Relaxed structures: P42/nmc ZrO2(100) on F-43m InSb(110)

3 cells of ZrO2(100) on 2 of InSb(110), with [011] along [001]; the film is strained by +4.8% and +2.5% in the plane and −2.8% along its normal. The learned potential PET-MAD placed the film on the substrate, for up to three pairs of terminations. DFT then relaxed up to 6 Å on each side of the interface, with the rest of the substrate held and the rest of the film rigid, and the same atoms of each slab alone.

The strained slab of P42/nmc ZrO2(100) alone (66 O and 33 Zr atoms), relaxed in r2SCAN+rVV10:
99
Lattice="0 6.5275 0 -9.2313 0 0 0 0 30.72" pbc="T T F"
O -5.609 1.923 6.591
O -0.505 2.107 6.615
O -2.533 4.095 6.587
O -6.66 4.283 6.616
O -8.687 6.275 6.588
O -3.582 6.458 6.616
Zr -1.471 0.275 6.857
Zr -7.625 2.45 6.859
Zr -4.548 4.625 6.859
Zr -4.564 1.227 8.141
Zr -1.489 3.404 8.139
Zr -7.643 5.58 8.139
O -2.394 1.462 8.323
O -8.549 3.638 8.324
O -5.472 5.813 8.323
O -7.316 1.27 8.406
O -4.235 3.446 8.406
O -1.16 5.622 8.405
O -5.244 1.689 10.066
O -2.165 3.866 10.066
O -8.321 6.04 10.066
Zr -1.423 0.075 10.205
O -0.432 1.848 10.202
Zr -7.578 2.252 10.206
O -6.587 4.025 10.202
Zr -4.5 4.428 10.206
O -3.51 6.201 10.2
Zr -4.533 0.976 11.854
O -7.042 1.262 11.854
O -2.435 1.273 11.853
Zr -1.456 3.152 11.854
O -8.589 3.449 11.853
O -3.964 3.437 11.854
Zr -7.61 5.328 11.854
O -5.512 5.624 11.853
O -0.887 5.613 11.854
O -5.141 1.848 13.601
O -0.52 1.835 13.601
Zr -7.654 2.13 13.603
O -6.674 4.011 13.601
O -2.064 4.024 13.601
Zr -4.577 4.306 13.603
O -8.218 6.2 13.601
O -3.597 6.187 13.601
Zr -1.5 6.481 13.603
Zr -4.533 0.976 15.349
O -7.042 1.262 15.349
O -2.435 1.273 15.348
Zr -1.456 3.152 15.349
O -8.589 3.449 15.348
O -3.964 3.437 15.349
Zr -7.61 5.328 15.349
O -5.512 5.624 15.348
O -0.887 5.613 15.349
O -5.141 1.848 17.096
O -0.52 1.835 17.095
Zr -7.654 2.13 17.098
O -6.674 4.011 17.095
O -2.064 4.024 17.096
Zr -4.577 4.306 17.098
O -8.218 6.2 17.096
O -3.597 6.187 17.095
Zr -1.5 6.481 17.098
Zr -4.533 0.976 18.844
O -7.042 1.262 18.843
O -2.435 1.273 18.843
Zr -1.456 3.152 18.844
O -8.589 3.449 18.843
O -3.964 3.437 18.843
Zr -7.61 5.328 18.844
O -5.512 5.624 18.843
O -0.887 5.613 18.843
O -0.508 1.775 20.445
O -6.662 3.951 20.445
O -3.585 6.127 20.445
Zr -7.725 2.157 20.471
Zr -4.648 4.333 20.471
Zr -1.571 6.509 20.471
O -5.081 1.833 20.632
O -2.004 4.009 20.632
O -8.158 6.185 20.632
O -7.125 1.454 22.346
O -4.048 3.63 22.346
O -0.971 5.806 22.346
O -2.598 1.465 22.399
O -8.752 3.641 22.399
O -5.675 5.817 22.399
Zr -4.79 1.335 22.649
Zr -1.713 3.511 22.649
Zr -7.867 5.687 22.649
Zr -1.795 0.281 23.845
Zr -7.95 2.456 23.845
Zr -4.872 4.632 23.845
O -3.924 0.073 24.144
O -8.578 0.298 24.137
O -0.847 2.249 24.144
O -5.501 2.473 24.137
O -7.001 4.424 24.144
O -2.424 4.649 24.137
